Relaxed crystal structures

ScBr3 (P63/mmc), relaxed in r2SCAN+D4:
{"group": "P6_3/mmc", "cell": {"a": 9.723, "c": 3.509}, "sites": [["Sc", "2c", "1/3", "2/3", 0.25], ["Br", "6h", 0.7861, 0.5722, 0.25]]}

YBr3 (P63/mmc), relaxed in r2SCAN+D4:
{"group": "P6_3/mmc", "cell": {"a": 9.825, "c": 3.742}, "sites": [["Y", "2c", "1/3", "2/3", 0.25], ["Br", "6h", 0.7904, 0.5808, 0.25]]}

LaBr3 (P63/mmc), relaxed in r2SCAN+D4:
{"group": "P6_3/mmc", "cell": {"a": 9.718, "c": 4.043}, "sites": [["La", "2c", "1/3", "2/3", 0.25], ["Br", "6h", 0.7956, 0.5912, 0.25]]}

AcBr3 (P63/mmc), relaxed in r2SCAN+D4:
{"group": "P6_3/mmc", "cell": {"a": 9.409, "c": 4.26}, "sites": [["Ac", "2c", "1/3", "2/3", 0.25], ["Br", "6h", 0.8019, 0.6038, 0.25]]}

BiBr3 (P63/mmc), relaxed in r2SCAN+D4:
{"group": "P6_3/mmc", "cell": {"a": 9.748, "c": 3.854}, "sites": [["Bi", "2c", "1/3", "2/3", 0.25], ["Br", "6h", 0.7949, 0.5898, 0.25]]}

YBr3 (P63/mmc), relaxed in r2SCAN+D4:
{"group": "P6_3/mmc", "cell": {"a": 13.376, "c": 3.734}, "sites": [["Y", "2c", "1/3", "2/3", 0.25], ["Br", "6h", 0.5756, 0.1512, 0.25]]}

LuBr3 (P63/mmc), relaxed in r2SCAN+D4:
{"group": "P6_3/mmc", "cell": {"a": 13.307, "c": 3.641}, "sites": [["Lu", "2c", "1/3", "2/3", 0.25], ["Br", "6h", 0.5765, 0.153, 0.25]]}

BiBr3 (P63/mmc), relaxed in r2SCAN+D4:
{"group": "P6_3/mmc", "cell": {"a": 13.365, "c": 3.838}, "sites": [["Bi", "2c", "1/3", "2/3", 0.25], ["Br", "6h", 0.5728, 0.1456, 0.25]]}
